Relaxed crystal structures

Li6O2(O2) (C2/m), relaxed in r2SCAN:
{"group": "C2/m", "cell": {"a": 5.639, "b": 3.303, "c": 8.948, "beta": 93.04}, "sites": [["O", "4i", 0.9428, 0, 0.073], ["O", "4i", 0.3212, 0, 0.3529], ["Li", "4i", 0.2874, 0, 0.1089], ["Li", "4i", 0.9857, 0, 0.286], ["Li", "4i", 0.661, 0, 0.4265]]}

Li11O4(PO4) (P-42m), relaxed in r2SCAN:
{"group": "P-42m", "cell": {"a": 4.459, "c": 8.767}, "sites": [["Li", "1a", 0, 0, 0], ["Li", "1b", 0.5, 0.5, 0.5], ["Li", "1c", 0, 0, 0.5], ["Li", "2f", 0.5, 0, 0.5], ["Li", "2g", 0, 0, 0.2618], ["Li", "4m", 0, 0.5, 0.2408], ["P", "1d", 0.5, 0.5, 0], ["O", "4n", 0.2368, 0.2368, 0.3687], ["O", "4n", 0.2922, 0.2922, 0.9024]]}

Li11O4(PO4) (P2), relaxed in r2SCAN:
{"group": "P2", "cell": {"a": 4.484, "b": 4.479, "c": 8.817, "beta": 91.74}, "sites": [["Li", "1a", 0, 0, 0], ["Li", "1a", 0, 0.4855, 0], ["Li", "1b", 0, 0.0049, 0.5], ["Li", "1c", 0.5, 0.4784, 0], ["Li", "1c", 0.5, 0.9764, 0], ["Li", "2e", 0.0232, 0.4387, 0.7397], ["Li", "2e", 0.1203, 0.8784, 0.2205], ["Li", "2e", 0.4377, 0.0263, 0.7407], ["P", "1d", 0.5, 0.5061, 0.5], ["O", "2e", 0.2223, 0.7444, 0.8704], ["O", "2e", 0.2507, 0.2169, 0.1309], ["O", "2e", 0.2906, 0.3013, 0.5905], ["O", "2e", 0.2998, 0.7109, 0.3965]]}

Li6O2(O2) (P31), relaxed in r2SCAN:
{"group": "P3_1", "cell": {"a": 6.058, "c": 8.138}, "sites": [["O", "3a", 0.2229, 0.9176, 0.2928], ["O", "3a", 0.9803, 0.8825, 0.367], ["O", "3a", 0.4245, 0.5414, 0.3072], ["O", "3a", 0.7824, 0.2728, 0.3283], ["Li", "3a", 0.76, 0.5442, 0.4303], ["Li", "3a", 0.4786, 0.256, 0.2405], ["Li", "3a", 0.5102, 0.901, 0.3907], ["Li", "3a", 0.1285, 0.5792, 0.2291], ["Li", "3a", 0.0642, 0.2347, 0.385], ["Li", "3a", 0.7384, 0.7953, 0.2022]]}

Li6O2(O2) (C2/m), relaxed in r2SCAN:
{"group": "C2/m", "cell": {"a": 5.642, "b": 3.308, "c": 17.825, "beta": 92.86}, "sites": [["O", "4i", 0.2039, 0, 0.0644], ["O", "4i", 0.091, 0, 0.1386], ["O", "4i", 0.4669, 0, 0.279], ["O", "4i", 0.8224, 0, 0.4264], ["Li", "4i", 0.8622, 0, 0.0509], ["Li", "4i", 0.435, 0, 0.1569], ["Li", "4i", 0.1316, 0, 0.2454], ["Li", "4i", 0.8062, 0, 0.3159], ["Li", "4i", 0.4837, 0, 0.3897], ["Li", "4i", 0.1612, 0, 0.4631]]}

Li4O(O2) (C2/m), relaxed in r2SCAN:
{"group": "C2/m", "cell": {"a": 5.651, "b": 3.348, "c": 18.794, "beta": 93.96}, "sites": [["O", "4i", 0.9457, 0, 0.0354], ["O", "4i", 0.3621, 0, 0.1576], ["O", "4i", 0.2518, 0, 0.2277], ["O", "4i", 0.6368, 0, 0.3605], ["O", "2c", 0, 0, 0.5], ["Li", "4i", 0.2895, 0, 0.0484], ["Li", "4i", 0.0176, 0, 0.1449], ["Li", "4i", 0.5989, 0, 0.2451], ["Li", "4i", 0.3001, 0, 0.3289], ["Li", "4i", 0.9778, 0, 0.3954], ["Li", "4i", 0.6595, 0, 0.4652]]}
